Relaxed crystal structures

Cr2SiBi (P4/nmm), relaxed in r2SCAN+rVV10:
{"group": "P4/nmm", "origin": 2, "cell": {"a": 3.178, "c": 14.087}, "sites": [["Cr", "2c", 0.25, 0.25, 0.052], ["Cr", "2c", 0.25, 0.25, 0.2327], ["Si", "2c", 0.25, 0.25, 0.8693], ["Bi", "2c", 0.25, 0.25, 0.619]]}

Cr2SiBi (P-6m2), relaxed in r2SCAN+rVV10:
{"group": "P-6m2", "cell": {"a": 3.945, "c": 5.63}, "sites": [["Cr", "2g", 0, 0, 0.2193], ["Si", "1c", "1/3", "2/3", 0], ["Bi", "1f", "2/3", "1/3", 0.5]]}

Cr2Si (I4/mmm), relaxed in r2SCAN+rVV10:
{"group": "I4/mmm", "cell": {"a": 2.935, "c": 8.08}, "sites": [["Si", "2a", 0, 0, 0], ["Cr", "4e", 0, 0, 0.3312]]}

Cr5Si3 (P63/mcm), relaxed in r2SCAN+rVV10:
{"group": "P6_3/mcm", "cell": {"a": 6.966, "c": 4.716}, "sites": [["Cr", "4d", "1/3", "2/3", 0], ["Cr", "6g", 0.2399, 0, 0.25], ["Si", "6g", 0.6007, 0, 0.25]]}

Cr2SiBi (P4/nmm), relaxed in r2SCAN+rVV10:
{"group": "P4/nmm", "origin": 2, "cell": {"a": 3.077, "c": 146.626}, "sites": [["Si", "2c", 0.25, 0.25, 0.0044], ["Cr", "2c", 0.25, 0.25, 0.9873], ["Si", "2c", 0.25, 0.25, 0.021], ["Si", "2c", 0.25, 0.25, 0.9702], ["Cr", "2c", 0.25, 0.25, 0.038], ["Si", "2c", 0.25, 0.25, 0.9537], ["Si", "2c", 0.25, 0.25, 0.0551], ["Cr", "2c", 0.25, 0.25, 0.9366], ["Si", "2c", 0.25, 0.25, 0.0717], ["Si", "2c", 0.25, 0.25, 0.9195], ["Cr", "2c", 0.25, 0.25, 0.0888], ["Si", "2c", 0.25, 0.25, 0.9029], ["Si", "2c", 0.25, 0.25, 0.1059], ["Cr", "2c", 0.25, 0.25, 0.8859], ["Si", "2c", 0.25, 0.25, 0.1227], ["Cr", "2c", 0.25, 0.25, 0.8675], ["Cr", "2c", 0.25, 0.25, 0.1417], ["Cr", "2c", 0.25, 0.25, 0.8479], ["Cr", "2c", 0.25, 0.25, 0.1619], ["Cr", "2c", 0.25, 0.25, 0.828], ["Cr", "2c", 0.25, 0.25, 0.182], ["Cr", "2c", 0.25, 0.25, 0.808], ["Cr", "2c", 0.25, 0.25, 0.202], ["Cr", "2c", 0.25, 0.25, 0.788], ["Cr", "2c", 0.25, 0.25, 0.2221], ["Cr", "2c", 0.25, 0.25, 0.7679], ["Cr", "2c", 0.25, 0.25, 0.2421], ["Cr", "2c", 0.25, 0.25, 0.7479], ["Cr", "2c", 0.25, 0.25, 0.2622], ["Cr", "2c", 0.25, 0.25, 0.728], ["Bi", "2c", 0.25, 0.25, 0.2865], ["Bi", "2c", 0.25, 0.25, 0.3104], ["Bi", "2c", 0.25, 0.25, 0.3323], ["Bi", "2c", 0.25, 0.25, 0.3548], ["Bi", "2c", 0.25, 0.25, 0.3772], ["Bi", "2c", 0.25, 0.25, 0.3995], ["Bi", "2c", 0.25, 0.25, 0.4219], ["Bi", "2c", 0.25, 0.25, 0.4442], ["Bi", "2c", 0.25, 0.25, 0.4669], ["Bi", "2c", 0.25, 0.25, 0.4886]]}

Cr2Si (P42/mmc), relaxed in r2SCAN+rVV10:
{"group": "P4_2/mmc", "cell": {"a": 4.538, "c": 13.532}, "sites": [["Si", "2e", 0, 0, 0.25], ["Cr", "4g", 0, 0, 0.0813], ["Si", "2d", 0, 0.5, 0.5], ["Si", "4i", 0, 0.5, 0.1646], ["Cr", "4m", 0.2531, 0.5, 0], ["Cr", "8p", 0.5, 0.2484, 0.1669]]}

Cr2SiBi (P-1), relaxed in r2SCAN+rVV10:
{"group": "P-1", "cell": {"a": 4.747, "b": 7.037, "c": 44.376, "alpha": 93.07, "beta": 90.08, "gamma": 90.07}, "sites": [["Cr", "2i", 0.0017, 0.2884, 0.113], ["Cr", "2i", -0.0025, 0.7432, 0.9776], ["Cr", "2i", 0.0013, 0.8035, 0.1575], ["Cr", "2i", -0.0055, 0.1613, 0.7501], ["Cr", "2i", 0.2404, 0.5419, 0.7647], ["Cr", "2i", 0.2509, 0.9174, 0.7952], ["Cr", "2i", 0.2479, 0.0966, 0.9004], ["Cr", "2i", 0.2492, 0.4723, 0.9321], ["Cr", "2i", 0.2467, 0.5766, 0.8291], ["Cr", "2i", 0.2509, 0.0192, 0.0679], ["Cr", "2i", 0.2498, 0.1228, 0.9645], ["Cr", "2i", 0.2507, 0.6446, 0.0352], ["Cr", "2i", 0.2582, 0.5608, 0.205], ["Cr", "2i", 0.2505, 0.6646, 0.0996], ["Cr", "2i", 0.2517, 0.1923, 0.1708], ["Cr", "2i", 0.2488, 0.2057, 0.2332], ["Cr", "2i", 0.5083, 0.839, 0.2507], ["Cr", "2i", 0.4975, 0.1966, 0.8416], ["Cr", "2i", 0.4985, 0.7117, 0.887], ["Cr", "2i", 0.5018, 0.7432, 0.9776], ["Si", "2i", 0.2493, 0.4095, 0.8781], ["Si", "2i", 0.2487, 0.9034, 0.8508], ["Si", "2i", 0.2424, 0.2777, 0.7971], ["Si", "2i", 0.2491, 0.8266, 0.9327], ["Si", "2i", 0.2498, 0.4491, 0.9862], ["Si", "2i", 0.2501, 0.9569, 0.0137], ["Si", "2i", 0.2509, 0.3738, 0.0675], ["Si", "2i", 0.2525, 0.9921, 0.122], ["Si", "2i", 0.2527, 0.5047, 0.1494], ["Si", "2i", 0.2501, 0.9148, 0.2026], ["Bi", "2i", 0.2436, 0.9318, 0.6191], ["Bi", "2i", 0.2621, 0.5228, 0.2757], ["Bi", "2i", 0.2462, 0.8286, 0.7231], ["Bi", "2i", 0.2628, 0.9563, 0.3104], ["Bi", "2i", 0.2708, 0.2981, 0.6621], ["Bi", "2i", 0.3137, 0.4149, 0.475], ["Bi", "2i", 0.3148, 0.9292, 0.5246], ["Bi", "2i", 0.3166, 0.4572, 0.5766], ["Bi", "2i", 0.3353, 0.9003, 0.4239], ["Bi", "2i", 0.3428, 0.3973, 0.3684]]}

Cr2Si (Pnma), relaxed in r2SCAN+rVV10:
{"group": "Pnma", "cell": {"a": 5.262, "b": 3.915, "c": 7.649}, "sites": [["Cr", "4c", 0.0738, 0.25, 0.2169], ["Cr", "4c", 0.1835, 0.25, 0.5593], ["Si", "4c", 0.6974, 0.25, 0.617]]}

Cr2SiBi (C2/m), relaxed in r2SCAN+rVV10:
{"group": "C2/m", "cell": {"a": 13.173, "b": 4.646, "c": 46.756, "beta": 84.72}, "sites": [["Cr", "4g", 0, 0.2569, 0], ["Cr", "8j", -0.0457, 0.2404, 0.1397], ["Cr", "4i", 0.3124, 0, 0.0265], ["Cr", "4i", 0.6656, 0, 0.0267], ["Cr", "4i", 0.0831, 0, 0.0492], ["Cr", "4i", 0.8838, 0, 0.0495], ["Cr", "4i", 0.3697, 0, 0.0901], ["Cr", "4i", 0.5697, 0, 0.0893], ["Cr", "4i", 0.1401, 0, 0.1122], ["Cr", "4i", 0.7877, 0, 0.1122], ["Cr", "4i", 0.1198, 0, 0.1659], ["Cr", "4i", 0.7667, 0, 0.1652], ["Cr", "4i", 0.3361, 0, 0.1885], ["Cr", "4i", 0.5431, 0, 0.1866], ["Cr", "4i", 0.0296, 0, 0.2311], ["Cr", "4i", 0.8196, 0, 0.2314], ["Cr", "4i", 0.2433, 0, 0.2506], ["Cr", "4i", 0.6077, 0, 0.2522], ["Cr", "4i", 0.4288, 0, 0.2269], ["Si", "4i", 0.1614, 0, -0.0001], ["Si", "8j", 0.227, 0.2501, 0.0694], ["Si", "8j", 0.185, 0.2499, 0.208], ["Si", "4i", 0.4821, 0, 0.0459], ["Si", "4i", -0.0299, 0, 0.0933], ["Si", "4i", -0.0653, 0, 0.1871], ["Si", "4i", 0.2937, 0, 0.1396], ["Si", "4i", 0.616, 0, 0.138], ["Bi", "4i", 0.0739, 0, 0.2939], ["Bi", "4i", 0.7506, 0, 0.2938], ["Bi", "4i", 0.4133, 0, 0.2872], ["Bi", "4i", 0.2229, 0, 0.3605], ["Bi", "4i", 0.8899, 0, 0.3643], ["Bi", "4i", 0.5549, 0, 0.3724], ["Bi", "4i", 0.205, 0, 0.429], ["Bi", "4i", 0.8713, 0, 0.4304], ["Bi", "4i", 0.5369, 0, 0.4377], ["Bi", "4i", 0.1752, 0, 0.4982]]}

Cr2SiBi (P-1), relaxed in r2SCAN+rVV10:
{"group": "P-1", "cell": {"a": 4.701, "b": 6.987, "c": 45.93, "alpha": 89.29, "beta": 87.37, "gamma": 89.88}, "sites": [["Cr", "2i", 0.0082, 0.2534, 0.4781], ["Cr", "2i", 0.0533, 0.2547, 0.3904], ["Cr", "2i", 0.0734, 0.7579, 0.347], ["Cr", "2i", 0.1007, 0.7687, 0.2589], ["Cr", "2i", 0.1344, 0.6204, 0.7271], ["Cr", "2i", 0.1673, 0.9753, 0.6986], ["Cr", "2i", 0.1753, 0.6196, 0.6652], ["Cr", "2i", 0.2054, 0.1242, 0.5979], ["Cr", "2i", 0.221, 0.4901, 0.5658], ["Cr", "2i", 0.2341, 0.1313, 0.5349], ["Cr", "2i", 0.2648, 0.6341, 0.4662], ["Cr", "2i", 0.28, 0.9976, 0.4344], ["Cr", "2i", 0.2928, 0.6404, 0.4037], ["Cr", "2i", 0.3283, 0.1457, 0.3339], ["Cr", "2i", 0.343, 0.1438, 0.2691], ["Cr", "2i", 0.3478, 0.5066, 0.3011], ["Cr", "2i", 0.3947, 0.2256, 0.7406], ["Cr", "2i", 0.4363, 0.2408, 0.6535], ["Cr", "2i", 0.455, 0.7447, 0.6095], ["Cr", "2i", 0.4886, 0.7467, 0.522], ["Si", "2i", 0.1566, 0.3362, 0.6963], ["Si", "2i", 0.1851, 0.9427, 0.6447], ["Si", "2i", 0.1977, 0.443, 0.6184], ["Si", "2i", 0.2198, 0.8476, 0.5662], ["Si", "2i", 0.2443, 0.4504, 0.513], ["Si", "2i", 0.2559, 0.952, 0.487], ["Si", "2i", 0.2789, 0.3559, 0.4347], ["Si", "2i", 0.3047, 0.9586, 0.3816], ["Si", "2i", 0.3154, 0.4617, 0.3552], ["Si", "2i", 0.3205, 0.8688, 0.3027], ["Bi", "2i", 0.12, 0.923, 0.7701], ["Bi", "2i", 0.124, 0.4182, 0.1674], ["Bi", "2i", 0.1861, 0.8528, 0.17], ["Bi", "2i", 0.1983, 0.3983, 0.0678], ["Bi", "2i", 0.2268, 0.8365, 0.0709], ["Bi", "2i", 0.2539, 0.0996, 0.972], ["Bi", "2i", 0.2945, 0.663, 0.9756], ["Bi", "2i", 0.2956, 0.0835, 0.8731], ["Bi", "2i", 0.3679, 0.6469, 0.8756], ["Bi", "2i", 0.3907, 0.4651, 0.2322]]}

Cr2SiBi (P-1), relaxed in r2SCAN+rVV10:
{"group": "P-1", "cell": {"a": 4.563, "b": 4.571, "c": 40.712, "alpha": 88.59, "beta": 87.43, "gamma": 89.96}, "sites": [["Cr", "2i", 0.0131, 0.121, 0.4504], ["Cr", "2i", 0.0573, 0.1392, 0.341], ["Cr", "2i", 0.167, 0.5892, 0.7169], ["Cr", "2i", 0.2129, 0.1172, 0.6041], ["Cr", "2i", 0.2119, 0.6188, 0.6045], ["Cr", "2i", 0.2546, 0.6244, 0.4859], ["Cr", "2i", 0.2755, 0.6266, 0.425], ["Cr", "2i", 0.2979, 0.639, 0.3686], ["Cr", "2i", 0.3255, 0.6581, 0.312], ["Cr", "2i", 0.3678, 0.6566, 0.2534], ["Cr", "2i", 0.4381, 0.8517, 0.6594], ["Cr", "2i", 0.4792, 0.8819, 0.5499], ["Si", "2i", 0.1639, 0.0901, 0.7109], ["Si", "2i", 0.1912, 0.3633, 0.6589], ["Si", "2i", 0.2352, 0.3968, 0.5498], ["Si", "2i", 0.2488, 0.1212, 0.5021], ["Si", "2i", 0.2878, 0.1318, 0.3959], ["Si", "2i", 0.3304, 0.1675, 0.2855], ["Bi", "2i", 0.0153, 0.5586, 0.9552], ["Bi", "2i", 0.0452, 0.6007, 0.8809], ["Bi", "2i", 0.1109, 0.4915, 0.7871], ["Bi", "2i", 0.4301, 0.0188, 0.1957], ["Bi", "2i", 0.4519, 0.8585, 0.1233], ["Bi", "2i", 0.4868, -0.0078, 0.0374]]}

Cr2Si (Pmmn), relaxed in r2SCAN+rVV10:
{"group": "Pmmn", "origin": 2, "cell": {"a": 4.592, "b": 16.924, "c": 4.546}, "sites": [["Cr", "4e", 0.25, 0.0343, 0.6209], ["Cr", "8g", 0.5043, 0.1197, 0.1074], ["Cr", "4e", 0.25, 0.1811, 0.61], ["Cr", "2b", 0.25, 0.75, 0.1403], ["Cr", "2b", 0.25, 0.75, 0.6389], ["Si", "4e", 0.25, 0.9952, 0.121], ["Si", "4e", 0.25, 0.881, 0.4081], ["Si", "2a", 0.25, 0.25, 0.1097]]}
